Relaxed structures: C2/c Y2GeO5(20-1) on C2/c Nb2O5(001)

1 cell of Y2GeO5(20-1) on 2 of Nb2O5(001), with [010] along [1-10]; the film is strained by +0.8% and +0.2% in the plane and −0.2% along its normal. The learned potential PET-MAD placed the film on the substrate, for up to three pairs of terminations. DFT then relaxed up to 6 Å on each side of the interface, with the rest of the substrate held and the rest of the film rigid, and the same atoms of each slab alone.

The interface (10 Ge, 28 Nb, 120 O and 20 Y atoms), relaxed in r2SCAN+rVV10:
178
Lattice="2.434 6.385 0 -7.3021 6.385 0 0 0 50.4" pbc="T T F"
O -0.197 0.32 6.653
O -2.631 6.705 6.653
O -5.023 7.808 7.6
O -0.155 7.808 7.6
O -4.031 4.542 7.807
O 0.837 4.542 7.807
Nb -3.565 6.458 8.049
Nb 1.303 6.458 8.049
Nb -6.08 9.133 8.397
Nb -1.212 9.133 8.397
O -0.355 1.913 8.954
O -2.789 8.298 8.954
O -2.128 5.799 9.358
O -4.562 12.184 9.358
O -2.739 3.001 9.897
O -5.173 9.386 9.897
O -4.549 6.788 10.307
O 0.319 6.788 10.307
O -0.501 3.965 10.89
Nb -6.053 5.736 10.918
Nb -1.185 5.736 10.918
O -2.935 10.35 10.89
Nb -1.184 2.138 10.984
Nb -3.618 8.523 10.984
O 0.351 1.166 11.614
O -2.083 7.551 11.614
O -2.715 5.054 12.122
O -5.149 11.439 12.122
O -2.158 2.166 12.482
O -4.592 8.551 12.482
O -5.22 6.043 12.992
O -0.352 6.043 12.992
O 0.486 3.24 13.645
Nb -3.693 5.024 13.641
Nb 1.175 5.024 13.641
Nb -6.127 7.842 13.648
Nb -1.259 7.842 13.648
O -1.948 9.625 13.645
O -0.352 0.438 14.297
O -2.786 6.823 14.297
O -2.158 4.315 14.807
O -4.592 10.7 14.807
O -5.144 7.831 15.159
O -0.276 7.831 15.159
O -4.516 5.323 15.669
O 0.352 5.323 15.669
O -0.486 2.52 16.322
Nb -1.175 4.304 16.318
Nb -3.609 7.121 16.326
Nb 1.259 7.121 16.326
O -2.92 8.905 16.322
Nb -3.609 10.689 16.318
O -6.95 6.103 16.974
O -2.082 6.103 16.974
O -2.71 3.595 17.484
O -5.144 9.98 17.484
O -4.592 7.111 17.837
O 0.276 7.111 17.837
O -5.22 4.603 18.347
O -0.352 4.603 18.347
O 0.486 1.8 18.999
Nb -3.693 3.584 18.995
Nb 1.175 3.584 18.995
Nb -6.127 6.401 19.003
Nb -1.259 6.401 19.003
O -1.948 8.185 18.999
O -2.786 5.383 19.651
O -5.22 11.768 19.651
O -2.159 2.891 20.164
O -4.619 9.243 20.217
O -5.129 6.411 20.502
O -0.288 6.385 20.518
O 0.347 3.892 21.037
O -2.096 10.264 21.031
O -0.514 1.093 21.649
Nb -3.567 5.706 21.632
Nb -1.173 2.896 21.674
Nb 1.234 5.706 21.72
O -2.883 7.479 21.694
Nb -3.622 9.267 21.72
O -2.066 4.679 22.319
O -4.54 11.076 22.279
O -0.313 8.465 22.802
O -5.03 8.499 23.007
O -4.551 5.73 23.143
O 0.212 5.717 23.239
O -0.373 3.163 23.698
O -2.761 9.6 23.759
O -6.865 6.848 24.211
Nb -1.173 8.658 24.341
Nb -3.615 11.499 24.317
Nb -1.297 5.027 24.437
Nb -6.174 8.625 24.412
O -2.837 4.014 24.785
O -2.068 6.799 24.793
O -5.115 10.418 24.888
O 0.112 8.016 25.662
O -5.194 5.504 25.832
O -0.396 4.615 25.965
O -5.674 8.22 26.298
Y -3.535 6.953 26.949
O -3.037 9.178 27.052
Y -5.144 10.424 27.105
Ge 0.078 7.292 27.231
O 1.372 6.136 27.478
O -3.307 4.809 27.634
O -1.431 6.646 27.795
Y -1.214 4.343 28.122
Ge -2.326 10.384 28.144
O -1.783 2.15 28.338
Y -6.705 7.37 28.391
O -3.665 11.504 28.359
O 0.801 3.288 28.6
O -4.496 7.283 29.056
O -1.971 9.718 29.711
O -1.302 4.118 30.272
Y -0.257 8.516 30.484
O -0.034 1.421 30.551
Ge -3.975 7.338 30.739
Y 0.861 3.51 30.827
O -2.239 7.318 30.98
O -4.784 11.391 31.056
O 0.197 6.52 31.468
O -4.601 8.791 31.511
Ge 1.935 6.519 31.67
Y -2.897 10.316 31.675
O -4.372 5.997 31.876
Y -1.793 5.342 31.992
O -3.132 3.367 32.214
O -0.053 4.03 32.802
O 0.105 0.353 33.284
O -2.873 10.55 33.864
Y -5.014 6.545 34.084
O -2.648 5.372 34.193
Y -3.272 3.197 34.398
Ge 0.281 3.475 34.411
O -0.606 7.312 34.554
O -5.701 8.737 34.59
O -1.152 2.79 35.147
O -3.356 7.75 35.111
Ge -2.037 6.626 35.29
Y 1.512 6.903 35.303
O 0.892 4.728 35.509
Y -4.047 9.939 35.618
O -6.187 5.932 35.836
O -1.862 9.749 36.417
O -1.704 6.073 36.9
O 1.377 6.738 37.487
Y 0.036 4.761 37.709
O -4.692 10.485 37.825
Ge -3.696 3.579 38.033
Y -6.167 6.166 38.026
O -4.466 7.69 38.194
O -1.959 3.651 38.268
O 0.474 2.642 38.507
O -4.311 5.077 38.669
Y -2.631 6.593 38.847
Ge -5.123 9.139 38.888
O -1.647 8.654 39.179
Y -1.457 1.651 39.316
O -0.429 6.024 39.485
O -7.178 6.501 40.043
O -4.665 9.208 40.551
O -0.66 3.19 41.105
O -2.682 6.683 41.057
Y -2.495 8.949 41.449
Y -0.699 5.574 41.53
O -2.973 11.102 41.633
Ge -4.426 12.123 41.582
O -0.356 7.968 41.989
O 1.405 5.032 42.212
Y -5.891 9.109 42.509
Ge -1.676 2.845 42.564
O -6.134 6.937 42.624
O -2.547 4.409 42.692
Y -4.003 6.155 42.657
O -3.827 8.316 43.032
O -0.443 2.724 43.749

The strained slab of C2/c Y2GeO5(20-1) alone (10 Ge, 50 O and 20 Y atoms), relaxed in r2SCAN+rVV10:
80
Lattice="2.434 6.385 0 -7.3021 6.385 0 0 0 32" pbc="T T F"
O -1.312 7.345 7.117
O -5.235 8.162 7.818
O 0.803 5.682 8.17
O -2.922 9.529 8.242
Y -5.046 10.322 8.192
Ge -0.077 7.241 8.301
Y -3.18 7.364 8.336
O -3.152 5.059 8.64
O -1.394 2.124 8.858
O -6.072 5.388 9.195
Ge -4.626 4.354 9.268
Y -1.044 4.522 9.321
Y -6.567 7.535 9.401
O 0.936 3.408 9.796
O -1.08 6.898 9.762
O -4.392 7.276 10.298
O -1.876 9.988 10.809
O -1.313 4.076 11.363
Y -0.293 8.451 11.551
O -0.109 1.429 11.658
Y 0.873 3.481 12.011
Ge -3.939 7.34 11.963
O -4.766 11.394 12.177
O -2.231 7.454 12.333
O 0.194 6.499 12.645
O -4.598 8.786 12.657
Ge 1.938 6.514 12.816
Y -2.894 10.311 12.821
O -4.369 5.992 13.022
Y -1.791 5.338 13.138
O -3.13 3.362 13.36
O -0.05 4.026 13.948
O 0.107 0.348 14.429
O -2.87 10.545 15.01
Y -5.011 6.54 15.229
O -2.645 5.367 15.339
Y -3.269 3.192 15.544
Ge 0.283 3.47 15.556
O -0.603 7.307 15.7
O -5.699 8.733 15.736
O -1.149 2.785 16.293
O -3.353 7.745 16.256
Ge -2.034 6.621 16.436
Y 1.515 6.899 16.448
O 0.895 4.723 16.655
Y -4.044 9.934 16.764
O -6.185 5.927 16.982
O -1.859 9.745 17.563
O -1.701 6.068 18.046
O 1.38 6.734 18.633
Y 0.038 4.756 18.855
O -4.689 10.48 18.971
Ge -3.693 3.574 19.179
Y -6.164 6.161 19.172
O -4.463 7.685 19.34
O -1.956 3.646 19.414
O 0.477 2.637 19.653
O -4.308 5.072 19.815
Y -2.628 6.589 19.992
Ge -5.12 9.134 20.034
O -1.644 8.649 20.325
Y -1.454 1.646 20.461
O -0.426 6.019 20.631
O -7.176 6.496 21.189
O -4.662 9.203 21.697
O -2.68 6.678 22.203
O -0.657 3.185 22.251
Y -2.492 8.944 22.595
Y -0.696 5.569 22.676
Ge -4.423 12.119 22.728
O -2.97 11.097 22.779
O -0.353 7.963 23.135
O 1.408 5.028 23.358
Ge -1.673 2.84 23.709
Y -5.889 9.104 23.654
O -2.544 4.404 23.837
Y -4 6.151 23.803
O -6.131 6.932 23.77
O -3.824 8.312 24.178
O -0.44 2.72 24.894
